Relaxed structures: Cmc21 Si2N2O(110) on R-3c LaAlO3(11-20)

3 cells of Si2N2O(110) on 2 of LaAlO3(11-20), with [1-10] along [1-10-1]; the film is strained by +3.9% and +2.3% in the plane and −1.8% along its normal. The learned potential PET-MAD placed the film on the substrate, for up to three pairs of terminations. DFT then relaxed up to 6 Å on each side of the interface, with the rest of the substrate held and the rest of the film rigid, and the same atoms of each slab alone.

The interface (28 Al, 28 La, 48 N, 108 O and 48 Si atoms), relaxed in r2SCAN+rVV10:
260
Lattice="5.3394 0 0 -0.0407 15.1165 0 0 0 50.4" pbc="T T F"
O 1.689 0.021 7.164
O 3.636 3.759 7.166
O 1.669 7.579 7.164
O 3.615 11.317 7.166
La 2.665 1.893 8.149
O -0.015 5.668 8.059
La 2.654 5.67 8.105
La 2.645 9.451 8.149
O -0.035 13.226 8.059
La 2.633 13.228 8.105
O -0.003 1.89 8.192
O -0.024 9.448 8.192
Al 5.11 3.799 8.254
Al 0.199 7.539 8.253
Al 5.09 11.357 8.254
Al 0.179 15.097 8.253
O 1.404 3.832 9.319
O 3.905 7.505 9.314
O 1.383 11.39 9.319
O 3.885 15.063 9.314
O 4.12 3.844 9.743
O 1.188 7.489 9.742
O 4.1 11.403 9.743
O 1.168 15.048 9.742
O 2.665 1.889 10.751
O 2.645 9.447 10.751
Al 2.655 0.007 10.868
La 5.334 1.892 10.873
Al 2.674 3.772 10.869
La 5.323 5.67 10.887
Al 2.634 7.566 10.868
La 5.313 9.45 10.873
Al 2.654 11.33 10.869
La 5.303 13.229 10.887
O 2.656 5.67 10.974
O 2.636 13.228 10.974
O 4.045 0.082 12.162
O 1.286 3.697 12.164
O 4.024 7.64 12.162
O 1.266 11.255 12.164
O 1.388 0.105 12.272
O 3.943 3.671 12.271
O 1.367 7.663 12.272
O 3.923 11.23 12.271
O -0.015 5.669 13.396
O -0.036 13.227 13.396
Al 0 0 13.546
La 2.665 1.89 13.546
Al -0.01 3.779 13.546
La 2.654 5.669 13.546
Al -0.02 7.558 13.546
La 2.644 9.448 13.546
Al -0.031 11.337 13.546
La 2.634 13.227 13.546
O -0.005 1.89 13.697
O -0.025 9.448 13.697
O 3.919 3.885 14.809
O 1.39 7.452 14.809
O 3.899 11.444 14.809
O 1.37 15.01 14.809
O 1.249 3.885 14.959
O 4.06 7.452 14.959
O 1.229 11.444 14.959
O 4.039 15.01 14.959
O 2.665 1.89 16.071
O 2.644 9.448 16.071
Al 2.67 0 16.221
La -0.005 1.89 16.221
Al 2.659 3.779 16.221
La -0.015 5.669 16.221
Al 2.649 7.558 16.221
La -0.025 9.448 16.221
Al 2.639 11.337 16.221
La -0.036 13.227 16.221
O 2.654 5.669 16.372
O 2.634 13.227 16.372
O 1.26 0.106 17.483
O 4.07 3.673 17.483
O 1.239 7.665 17.483
O 4.049 11.231 17.483
O 3.929 0.106 17.634
O 1.4 3.673 17.634
O 3.909 7.665 17.634
O 1.38 11.231 17.634
O -0.015 5.669 18.746
O -0.036 13.227 18.746
Al 0 0 18.896
La 2.665 1.89 18.896
Al -0.01 3.779 18.896
La 2.654 5.669 18.896
Al -0.02 7.558 18.896
La 2.644 9.448 18.896
Al -0.031 11.337 18.896
La 2.634 13.227 18.896
O -0.005 1.89 19.047
O -0.025 9.448 19.047
O 3.873 15.012 20.127
O 1.35 3.904 20.221
O 3.98 7.458 20.201
O 1.326 11.411 20.203
O 3.966 11.369 20.229
O 4.011 3.895 20.285
O 1.283 7.461 20.315
O 1.247 15.053 20.314
O 2.64 1.934 21.529
La 0.02 2.024 21.534
Al 2.741 7.541 21.538
O 2.626 9.377 21.486
La 5.302 13.159 21.46
La 5.299 5.691 21.606
La 5.254 9.421 21.584
Al 2.61 11.312 21.616
Al 2.719 15.107 21.598
Al 2.628 3.83 21.655
O 2.657 5.722 21.701
O 2.626 13.199 21.682
O 4.358 0.08 22.569
O 1.138 11.052 22.747
O 1.133 3.996 22.808
O 4.005 7.596 22.901
O 3.896 11.291 22.999
O 3.92 3.754 23.138
O 1.822 15.112 23.263
O 1.061 7.539 23.496
Al 0.193 0.012 23.888
O 0.146 13.286 23.872
O 0.339 1.821 23.986
Al 0.227 11.557 24.225
Al 0.288 3.531 24.428
La 2.502 5.675 24.353
La 2.893 13.185 24.366
La 2.948 1.918 24.462
La 2.457 9.425 24.453
Al 4.973 7.409 24.677
O 5.044 5.437 25.019
O 4.831 10.133 25.029
O 4.382 0.069 25.214
O 1.894 3.686 25.246
O 1.756 11.52 25.184
O 3.317 7.533 25.319
N 4.912 3.134 26.334
N 0.263 8.112 26.359
Si 4.777 4.795 26.616
Si 4.892 9.647 26.613
N 4.865 13.031 26.607
Si 4.533 14.652 26.753
O 3.257 5.193 27.056
O 3.299 9.838 27.059
O 2.96 15.076 27.097
N 0.425 0.528 27.559
N 0.628 5.566 27.572
N 0.593 10.546 27.632
Si 0.187 2.285 27.733
Si 0.438 7.28 27.846
Si 0.215 12.25 27.927
Si 2.044 4.748 28.116
Si 2.049 9.748 28.169
Si 1.791 14.82 28.216
N 1.702 3.038 28.361
N 1.815 8.059 28.53
N 1.669 13.098 28.497
O 4.471 7.458 28.834
O 4.351 2.445 28.873
O 4.427 12.374 29.119
Si 2.838 2.23 29.459
Si 2.986 7.24 29.492
Si 2.857 12.292 29.529
N 2.426 0.538 29.607
N 2.556 5.532 29.582
N 2.491 10.585 29.602
N 2.816 3.026 31.009
N 2.877 8.065 31.018
N 2.783 13.121 31.044
Si 2.428 4.725 31.112
Si 2.416 9.756 31.115
Si 2.39 14.812 31.125
O 0.9 4.911 31.664
O 0.887 9.95 31.664
O 0.873 14.989 31.664
N 3.58 0.5 32.156
N 3.567 5.538 32.156
N 3.553 10.577 32.156
Si 3.319 2.207 32.479
Si 3.306 7.246 32.479
Si 3.292 12.285 32.479
Si 5.006 4.726 32.717
Si 4.992 9.764 32.717
Si 4.979 14.803 32.717
N 4.753 3.018 33.045
N 4.74 8.057 33.045
N 4.726 13.096 33.045
O 2.089 2.394 33.539
O 2.076 7.433 33.539
O 2.062 12.472 33.539
Si 0.559 2.207 34.086
Si 0.546 7.246 34.086
Si 0.532 12.285 34.086
N 0.151 0.51 34.173
N 0.137 5.548 34.173
N 0.124 10.587 34.173
N 0.455 3.029 35.607
N 0.441 8.068 35.607
N 0.428 13.107 35.607
Si 0.043 4.728 35.694
Si 0.029 9.766 35.694
Si 0.016 14.805 35.694
O 3.856 4.911 36.247
O 3.842 9.95 36.247
O 3.828 14.989 36.247
N 1.196 0.5 36.738
N 1.183 5.538 36.738
N 1.169 10.577 36.738
Si 0.935 2.207 37.062
Si 0.922 7.246 37.062
Si 0.908 12.285 37.062
Si 2.622 4.726 37.3
Si 2.608 9.764 37.3
Si 2.595 14.803 37.3
N 2.369 3.018 37.628
N 2.356 8.057 37.628
N 2.342 13.096 37.628
O 5.045 2.394 38.121
O 5.031 7.433 38.121
O 5.017 12.472 38.121
N 3.118 0.511 38.75
Si 3.518 2.205 38.664
N 3.104 5.55 38.75
Si 3.504 7.244 38.664
N 3.09 10.588 38.75
Si 3.491 12.283 38.664
N 3.427 3.027 40.188
N 3.413 8.066 40.188
N 3.4 13.105 40.188
Si 2.987 4.726 40.27
Si 2.974 9.765 40.27
Si 2.96 14.804 40.27
O 1.428 4.861 40.735
O 1.414 9.9 40.735
O 1.401 14.939 40.735
N 4.13 0.506 41.333
N 4.116 5.545 41.333
N 4.102 10.584 41.333
Si 3.921 2.219 41.639
Si 3.907 7.258 41.639
Si 3.894 12.297 41.639
Si 0.264 4.766 41.919
Si 0.25 9.805 41.919
Si 0.237 14.844 41.919
N 0.016 3.043 42.202
N 0.002 8.082 42.202
N -0.012 13.121 42.202
O 2.714 2.568 42.728
O 2.701 7.607 42.728
O 2.687 12.646 42.728
Si 1.21 2.027 42.826
Si 1.196 7.065 42.826
Si 1.182 12.104 42.826
N 0.833 0.532 43.265
N 0.82 5.571 43.265
N 0.806 10.61 43.265

The strained slab of Cmc21 Si2N2O(110) alone (48 N, 24 O and 48 Si atoms), relaxed in r2SCAN+rVV10:
120
Lattice="5.3394 0 0 -0.0407 15.1165 0 0 0 30.24" pbc="T T F"
N 5.101 3.027 6.744
N 5.088 8.066 6.744
N 5.074 13.105 6.744
Si 4.727 4.526 7.166
Si 4.714 9.565 7.166
Si 4.7 14.603 7.166
O 3.236 0.027 7.278
O 3.223 5.066 7.277
O 3.209 10.105 7.278
N 0.596 0.503 7.794
N 0.583 5.542 7.794
N 0.569 10.581 7.794
Si 0.331 2.227 8.086
Si 0.318 7.266 8.085
Si 0.304 12.305 8.085
Si 2.016 4.721 8.367
Si 2.002 9.759 8.367
Si 1.988 14.798 8.367
N 1.824 3.007 8.665
N 1.81 8.046 8.665
N 1.797 13.084 8.665
O 4.518 2.313 9.279
O 4.504 7.352 9.279
O 4.49 12.391 9.279
Si 2.953 2.192 9.734
Si 2.94 7.231 9.734
Si 2.926 12.269 9.734
N 2.514 0.491 9.816
N 2.5 5.53 9.817
N 2.487 10.569 9.817
N 2.832 3.015 11.255
Si 2.42 4.708 11.345
N 2.818 8.054 11.255
Si 2.406 9.747 11.345
N 2.805 13.093 11.255
Si 2.393 14.786 11.345
O 0.896 4.896 11.892
O 0.883 9.935 11.892
O 0.869 14.974 11.892
N 3.576 0.485 12.384
N 3.563 5.524 12.384
N 3.549 10.562 12.384
Si 3.315 2.192 12.707
Si 3.302 7.231 12.707
Si 3.288 12.27 12.707
Si 5.002 4.711 12.946
Si 4.988 9.749 12.946
Si 4.975 14.788 12.946
N 4.75 3.004 13.273
N 4.736 8.043 13.273
N 4.722 13.081 13.273
O 2.085 2.379 13.767
O 2.072 7.418 13.767
O 2.058 12.457 13.767
Si 0.555 2.192 14.314
Si 0.542 7.231 14.314
Si 0.528 12.27 14.314
N 0.147 0.495 14.401
N 0.133 5.534 14.401
N 0.12 10.572 14.401
N 0.451 3.015 15.835
N 0.437 8.053 15.835
N 0.424 13.092 15.835
Si 0.039 4.713 15.923
Si 0.025 9.752 15.923
Si 0.012 14.79 15.923
O 3.852 4.896 16.475
O 3.838 9.935 16.475
O 3.824 14.974 16.475
N 1.192 0.485 16.967
N 1.179 5.524 16.967
N 1.165 10.562 16.967
Si 0.931 2.192 17.29
Si 0.918 7.231 17.29
Si 0.904 12.27 17.29
Si 2.618 4.711 17.529
Si 2.604 9.749 17.529
Si 2.591 14.788 17.529
N 2.365 3.004 17.856
N 2.352 8.043 17.856
N 2.338 13.081 17.856
O 5.041 2.379 18.35
O 5.027 7.418 18.35
O 5.013 12.457 18.35
Si 3.514 2.19 18.892
Si 3.5 7.229 18.892
Si 3.486 12.268 18.892
N 3.114 0.496 18.978
N 3.1 5.535 18.978
N 3.086 10.574 18.978
N 3.423 3.013 20.417
N 3.409 8.051 20.417
N 3.396 13.09 20.417
Si 2.983 4.711 20.498
Si 2.97 9.75 20.498
Si 2.956 14.789 20.498
O 1.424 4.846 20.964
O 1.41 9.885 20.964
O 1.397 14.924 20.964
N 4.126 0.491 21.561
N 4.112 5.53 21.561
N 4.098 10.569 21.561
Si 3.917 2.204 21.867
Si 3.903 7.243 21.867
Si 3.89 12.282 21.867
Si 0.26 4.751 22.147
Si 0.246 9.79 22.147
Si 0.233 14.829 22.147
N 0.012 3.028 22.43
N -0.002 8.067 22.43
N -0.016 13.106 22.43
O 2.71 2.553 22.956
O 2.697 7.592 22.956
O 2.683 12.631 22.956
Si 1.206 2.012 23.054
Si 1.192 7.051 23.054
Si 1.178 12.089 23.054
N 0.829 0.518 23.493
N 0.816 5.556 23.493
N 0.802 10.595 23.493

The interface (28 Al, 28 La, 48 N, 108 O and 48 Si atoms), relaxed in r2SCAN+rVV10:
260
Lattice="5.3394 0 0 -0.0407 15.1165 0 0 0 50.4" pbc="T T F"
O 3.661 0.018 7.137
O 1.663 3.761 7.133
O 3.64 7.576 7.137
O 1.642 11.319 7.133
O -0.013 5.671 8.04
O -0.034 13.23 8.04
La 2.662 1.891 8.101
La 2.653 5.672 8.06
La 2.642 9.449 8.101
La 2.632 13.231 8.06
O -0.005 1.888 8.165
Al 0.2 3.797 8.227
Al 5.107 7.542 8.228
O -0.025 9.446 8.165
Al 0.18 11.356 8.227
Al 5.086 15.1 8.228
O 3.891 3.825 9.237
O 1.415 7.513 9.246
O 3.871 11.383 9.237
O 1.394 15.071 9.246
O 1.177 3.83 9.736
O 4.129 7.504 9.737
O 1.157 11.388 9.736
O 4.109 15.062 9.737
O 2.667 1.89 10.72
O 2.646 9.448 10.72
Al 2.667 0.007 10.824
La -0.005 1.89 10.827
Al 2.662 3.771 10.823
La -0.015 5.671 10.848
Al 2.647 7.565 10.824
La -0.025 9.449 10.827
Al 2.641 11.329 10.823
La -0.035 13.229 10.848
O 2.654 5.668 10.915
O 2.633 13.226 10.915
O 1.22 0.08 12.04
O 4.11 3.7 12.038
O 1.199 7.638 12.04
O 4.09 11.258 12.038
O 3.873 0.086 12.306
O 1.455 3.691 12.306
O 3.853 7.644 12.306
O 1.435 11.249 12.306
O -0.015 5.669 13.351
O -0.036 13.227 13.351
Al 0 0 13.501
La 2.665 1.89 13.501
Al -0.01 3.779 13.501
La 2.654 5.669 13.501
Al -0.02 7.558 13.501
La 2.644 9.448 13.501
Al -0.031 11.337 13.501
La 2.634 13.227 13.501
O -0.005 1.89 13.652
O -0.025 9.448 13.652
O 3.919 3.885 14.764
O 1.39 7.452 14.764
O 3.899 11.444 14.764
O 1.37 15.01 14.764
O 1.249 3.885 14.914
O 4.06 7.452 14.914
O 1.229 11.444 14.914
O 4.039 15.01 14.914
O 2.665 1.89 16.026
O 2.644 9.448 16.026
Al 2.67 0 16.176
La -0.005 1.89 16.176
Al 2.659 3.779 16.176
La -0.015 5.669 16.176
Al 2.649 7.558 16.176
La -0.025 9.448 16.176
Al 2.639 11.337 16.176
La -0.036 13.227 16.176
O 2.654 5.669 16.327
O 2.634 13.227 16.327
O 1.26 0.106 17.438
O 4.07 3.673 17.438
O 1.239 7.665 17.438
O 4.049 11.231 17.438
O 3.929 0.106 17.589
O 1.4 3.673 17.589
O 3.909 7.665 17.589
O 1.38 11.231 17.589
O -0.015 5.669 18.701
O -0.036 13.227 18.701
Al 0 0 18.851
La 2.665 1.89 18.851
Al -0.01 3.779 18.851
La 2.654 5.669 18.851
Al -0.02 7.558 18.851
La 2.644 9.448 18.851
Al -0.031 11.337 18.851
La 2.634 13.227 18.851
O -0.005 1.89 19.002
O -0.025 9.448 19.002
O 3.847 3.868 20.019
O 1.426 15.007 20.039
O 1.403 7.46 20.109
O 3.873 11.444 20.081
O 4.044 7.492 20.264
O 1.222 11.428 20.319
O 1.21 3.876 20.37
O 4.063 15.01 20.384
La -0.004 1.882 21.406
O 2.644 1.891 21.363
O 2.6 9.472 21.377
La 0.042 5.821 21.478
Al 2.677 11.314 21.532
La 5.259 13.112 21.485
Al 2.572 0.011 21.596
Al 2.755 3.772 21.571
Al 2.66 7.588 21.596
La 5.31 9.414 21.57
O 2.639 5.671 21.71
O 2.641 13.192 21.749
O 4.392 3.823 22.502
O 0.928 15.031 22.539
O 1.222 7.811 22.792
O 4.062 11.082 22.754
O 3.951 7.651 22.985
O 1.235 11.25 23.309
O 3.439 0.283 23.404
O 1.927 3.617 23.397
Al 0.186 3.753 23.835
Al 5.159 0.059 23.879
O 0.202 1.879 23.928
O 0.365 5.637 23.911
O 4.835 13.311 23.866
La 3.079 5.696 24.26
La 2.7 9.463 24.329
La 2.411 13.141 24.327
Al 5.037 11.573 24.396
Al 0.506 7.344 24.48
O 5.28 9.222 24.944
La 2.338 1.821 24.964
O 4.514 3.911 25.239
O 2.161 7.425 25.201
O 3.474 11.412 25.242
O 0.697 14.835 25.35
N 0.523 12.283 26.246
N 5.245 7.109 26.403
Si 5.102 8.788 26.565
Si 0.059 13.9 26.586
N 0.335 2.046 26.665
Si 5.011 3.57 26.761
O 3.73 14.142 26.911
O 3.584 9.187 27.026
O 3.487 3.834 27.288
N 0.874 4.598 27.527
N 0.982 9.661 27.458
Si 0.802 11.4 27.716
Si 0.567 6.334 27.777
N 1.029 14.628 27.817
Si 0.742 1.218 28.064
Si 2.376 8.835 28.105
Si 2.536 13.85 28.155
Si 2.231 3.77 28.298
N 2.06 7.131 28.408
N 2.255 12.145 28.403
N 2.155 2.042 28.624
O 4.883 11.555 28.788
O 4.746 6.453 28.939
O 4.875 1.428 29.126
Si 3.389 11.326 29.444
Si 3.214 6.329 29.49
Si 3.344 1.247 29.602
N 2.92 9.631 29.567
N 3.015 14.638 29.613
N 2.775 4.65 29.663
N 3.225 7.129 31.035
N 3.279 12.134 31.004
N 3.247 2.098 31.086
Si 2.835 8.826 31.116
Si 2.837 13.826 31.132
Si 2.841 3.791 31.158
O 1.326 3.962 31.683
O 1.312 9.001 31.683
O 1.299 14.04 31.683
N 3.992 4.589 32.175
N 3.979 9.628 32.175
N 3.965 14.667 32.175
Si 3.745 1.258 32.498
Si 3.732 6.297 32.498
Si 3.718 11.336 32.498
Si 0.092 3.776 32.736
Si 0.079 8.815 32.736
Si 0.065 13.854 32.736
N 5.179 2.069 33.064
N 5.166 7.108 33.064
N 5.152 12.147 33.064
O 2.515 1.445 33.558
O 2.501 6.484 33.558
O 2.488 11.523 33.558
Si 0.985 1.258 34.104
Si 0.971 6.297 34.104
Si 0.958 11.336 34.104
N 0.563 4.599 34.192
N 0.549 9.638 34.192
N 0.536 14.677 34.192
N 0.88 2.08 35.626
N 0.867 7.119 35.626
N 0.853 12.158 35.626
Si 0.469 3.779 35.713
Si 0.455 8.817 35.713
Si 0.441 13.856 35.713
O 4.281 3.962 36.266
O 4.268 9.001 36.266
O 4.254 14.04 36.266
N 1.608 4.589 36.757
N 1.595 9.628 36.757
N 1.581 14.667 36.757
Si 1.361 1.258 37.081
Si 1.347 6.297 37.081
Si 1.334 11.336 37.081
Si 3.047 3.776 37.319
Si 3.034 8.815 37.319
Si 3.02 13.854 37.319
N 2.795 2.069 37.647
N 2.781 7.108 37.647
N 2.768 12.147 37.647
O 0.131 1.445 38.14
O 0.117 6.484 38.14
O 0.103 11.523 38.14
Si 3.943 1.256 38.683
Si 3.93 6.295 38.683
Si 3.916 11.334 38.683
N 3.53 4.601 38.769
N 3.516 9.639 38.769
N 3.502 14.678 38.769
N 3.852 2.078 40.207
N 3.839 7.117 40.207
N 3.825 12.156 40.207
Si 3.413 3.777 40.289
Si 3.399 8.816 40.289
Si 3.385 13.854 40.289
O 1.853 3.912 40.754
O 1.84 8.951 40.754
O 1.826 13.99 40.754
N 4.542 4.596 41.352
N 4.528 9.635 41.352
N 4.514 14.674 41.352
Si 4.346 1.27 41.658
Si 4.333 6.309 41.658
Si 4.319 11.348 41.658
Si 0.69 3.817 41.938
Si 0.676 8.856 41.938
Si 0.662 13.895 41.938
N 0.441 2.094 42.221
N 0.428 7.133 42.221
N 0.414 12.171 42.221
O 3.14 1.619 42.747
O 3.126 6.658 42.747
O 3.113 11.697 42.747
Si 1.635 1.077 42.844
Si 1.621 6.116 42.844
Si 1.608 11.155 42.844
N 1.245 4.622 43.284
N 1.232 9.661 43.284
N 1.218 14.7 43.284

The interface (28 Al, 28 La, 48 N, 108 O and 48 Si atoms), relaxed in r2SCAN+rVV10:
260
Lattice="5.3394 0 0 -0.0407 15.1165 0 0 0 50.4" pbc="T T F"
O 1.657 0.021 7.14
O 1.637 7.579 7.14
O 1.631 3.772 7.184
O 1.61 11.33 7.184
O 5.159 5.679 7.987
O 5.139 13.237 7.987
La 2.603 1.896 8.127
La 2.596 5.682 8.109
La 2.583 9.454 8.127
La 2.575 13.24 8.109
O 5.227 1.883 8.154
Al 0.149 7.535 8.232
O 5.207 9.441 8.154
Al 0.129 15.093 8.232
Al 0.139 3.81 8.254
Al 0.118 11.368 8.254
O 3.912 3.824 9.337
O 3.891 11.382 9.337
O 3.961 7.517 9.415
O 3.941 15.075 9.415
O 1.189 3.871 9.725
O 1.243 7.45 9.657
O 1.169 11.429 9.725
O 1.223 15.008 9.657
O 2.647 1.891 10.728
O 2.627 9.449 10.728
Al 2.665 0.006 10.852
La 5.32 1.877 10.855
Al 2.667 3.773 10.851
La 5.282 5.689 10.879
Al 2.644 7.564 10.852
La 5.3 9.436 10.855
Al 2.647 11.331 10.851
La 5.261 13.247 10.879
O 2.71 5.666 10.971
O 2.69 13.225 10.971
O 4.091 3.672 12.094
O 4.071 11.23 12.094
O 1.333 0.093 12.205
O 3.996 0.099 12.199
O 1.313 7.651 12.205
O 3.975 7.658 12.199
O 1.436 3.693 12.315
O 1.416 11.251 12.315
O -0.015 5.669 13.379
O -0.036 13.227 13.379
Al 0 0 13.53
La 2.665 1.89 13.53
Al -0.01 3.779 13.53
La 2.654 5.669 13.53
Al -0.02 7.558 13.53
La 2.644 9.448 13.53
Al -0.031 11.337 13.53
La 2.634 13.227 13.53
O -0.005 1.89 13.68
O -0.025 9.448 13.68
O 3.919 3.885 14.792
O 1.39 7.452 14.792
O 3.899 11.444 14.792
O 1.37 15.01 14.792
O 1.249 3.885 14.942
O 4.06 7.452 14.942
O 1.229 11.444 14.942
O 4.039 15.01 14.942
O 2.665 1.89 16.054
O 2.644 9.448 16.054
Al 2.67 0 16.204
La -0.005 1.89 16.204
Al 2.659 3.779 16.204
La -0.015 5.669 16.204
Al 2.649 7.558 16.204
La -0.025 9.448 16.204
Al 2.639 11.337 16.204
La -0.036 13.227 16.204
O 2.654 5.669 16.355
O 2.634 13.227 16.355
O 1.26 0.106 17.466
O 4.07 3.673 17.466
O 1.239 7.665 17.466
O 4.049 11.231 17.466
O 3.929 0.106 17.617
O 1.4 3.673 17.617
O 3.909 7.665 17.617
O 1.38 11.231 17.617
O -0.015 5.669 18.729
O -0.036 13.227 18.729
Al 0 0 18.879
La 2.665 1.89 18.879
Al -0.01 3.779 18.879
La 2.654 5.669 18.879
Al -0.02 7.558 18.879
La 2.644 9.448 18.879
Al -0.031 11.337 18.879
La 2.634 13.227 18.879
O -0.005 1.89 19.03
O -0.025 9.448 19.03
O 1.4 7.434 20.134
O 1.415 14.981 20.079
O 3.972 3.87 20.216
O 3.966 11.42 20.236
O 1.317 11.473 20.207
O 1.295 3.918 20.25
O 4.058 7.482 20.33
O 4.074 15.041 20.363
O 2.587 1.886 21.373
O 2.638 9.451 21.383
La -0.005 1.914 21.486
La 0.005 5.758 21.498
La -0.026 13.136 21.472
Al 2.652 3.803 21.563
Al 2.612 7.611 21.641
La 5.23 9.446 21.595
Al 2.585 11.299 21.639
Al 2.604 15.099 21.559
O 2.72 5.722 21.746
O 2.707 13.194 21.771
O 1.127 15.069 22.634
O 1.099 7.741 22.783
O 1.068 11.187 22.777
O 1.399 3.797 22.882
O 3.878 3.545 22.995
O 3.692 0.267 23.182
O 3.806 7.768 23.241
O 3.809 11.099 23.169
O 5.17 5.64 23.832
Al 5.315 0.04 23.903
Al 0.017 3.752 23.938
O 5.005 13.289 23.888
O 0.231 1.886 23.959
La 2.648 5.759 24.31
Al 5.284 11.54 24.288
La 2.573 1.932 24.411
Al 0.002 7.401 24.428
La 2.584 13.192 24.386
La 2.505 9.455 24.606
O 5.15 9.335 24.952
O 1.523 11.527 25.182
O 1.624 7.398 25.258
O 0.793 14.885 25.412
O 0.518 3.978 25.569
N 4.517 6.551 26.238
N 4.434 11.524 26.191
N 4.34 1.512 26.387
Si 5.073 9.974 26.507
Si 5.168 0.088 26.702
Si 5.172 4.995 26.653
O 1.228 9.728 27.119
N 3.779 14.123 27.261
N 3.823 4.122 27.398
N 3.853 9.097 27.379
O 1.149 5.125 27.552
Si 4.24 7.41 27.733
Si 4.178 12.424 27.656
Si 4.18 2.425 27.803
O 0.972 15.071 27.774
Si 2.512 9.946 28.137
Si 2.53 15.021 28.236
Si 2.576 4.987 28.267
N 2.81 11.63 28.433
N 2.861 1.594 28.586
N 2.934 6.653 28.586
O 0.211 7.402 28.73
O 0.166 12.37 28.663
O 0.174 2.438 28.776
Si 1.638 12.465 29.441
Si 1.643 2.426 29.508
Si 1.666 7.464 29.472
N 2.076 9.156 29.6
N 2.166 4.074 29.666
N 2.214 14.086 29.659
N 1.64 1.57 31.02
N 1.65 6.637 31.011
N 1.623 11.664 30.994
Si 2.114 4.947 31.139
Si 2.095 9.984 31.117
Si 2.09 14.999 31.124
O 3.635 4.763 31.673
O 3.621 9.802 31.673
O 3.608 14.84 31.673
N 0.968 4.135 32.165
N 0.955 9.174 32.165
N 0.941 14.213 32.165
Si 1.229 2.428 32.488
Si 1.216 7.466 32.488
Si 1.202 12.505 32.488
Si 4.868 4.948 32.727
Si 4.855 9.987 32.727
Si 4.841 15.026 32.727
N 5.135 1.617 33.054
N 5.121 6.655 33.054
N 5.107 11.694 33.054
O 2.459 2.241 33.548
O 2.446 7.28 33.548
O 2.432 12.319 33.548
Si 3.989 2.428 34.095
Si 3.976 7.466 34.095
Si 3.962 12.505 34.095
N 4.398 4.125 34.182
N 4.384 9.164 34.182
N 4.371 14.203 34.182
N 4.094 1.606 35.616
N 4.08 6.644 35.616
N 4.067 11.683 35.616
Si 4.492 4.946 35.703
Si 4.479 9.985 35.703
Si 4.465 15.024 35.703
O 0.68 4.763 36.256
O 0.666 9.802 36.256
O 0.652 14.84 36.256
N 3.352 4.135 36.748
N 3.339 9.174 36.748
N 3.325 14.213 36.748
Si 3.613 2.428 37.071
Si 3.6 7.466 37.071
Si 3.586 12.505 37.071
Si 1.913 4.948 37.309
Si 1.9 9.987 37.309
Si 1.886 15.026 37.309
N 2.179 1.617 37.637
N 2.166 6.655 37.637
N 2.152 11.694 37.637
O 4.843 2.241 38.131
O 4.83 7.28 38.131
O 4.816 12.319 38.131
Si 1.031 2.43 38.673
Si 1.017 7.469 38.673
Si 1.004 12.507 38.673
N 1.431 4.124 38.759
N 1.418 9.163 38.759
N 1.404 14.202 38.759
N 1.122 1.608 40.197
N 1.108 6.646 40.197
N 1.095 11.685 40.197
Si 1.548 4.948 40.279
Si 1.534 9.987 40.279
Si 1.521 15.025 40.279
O 3.107 4.813 40.744
O 3.094 9.851 40.744
O 3.08 14.89 40.744
N 0.419 4.129 41.342
N 0.405 9.168 41.342
N 0.392 14.207 41.342
Si 0.628 2.416 41.648
Si 0.614 7.455 41.648
Si 0.601 12.493 41.648
Si 4.271 4.908 41.928
Si 4.258 9.946 41.928
Si 4.244 14.985 41.928
N 4.533 1.592 42.211
N 4.52 6.631 42.211
N 4.506 11.67 42.211
O 1.834 2.067 42.737
O 1.821 7.106 42.737
O 1.807 12.145 42.737
Si 3.339 2.608 42.835
Si 3.326 7.647 42.835
Si 3.312 12.686 42.835
N 3.715 4.103 43.274
N 3.702 9.142 43.274
N 3.688 14.18 43.274
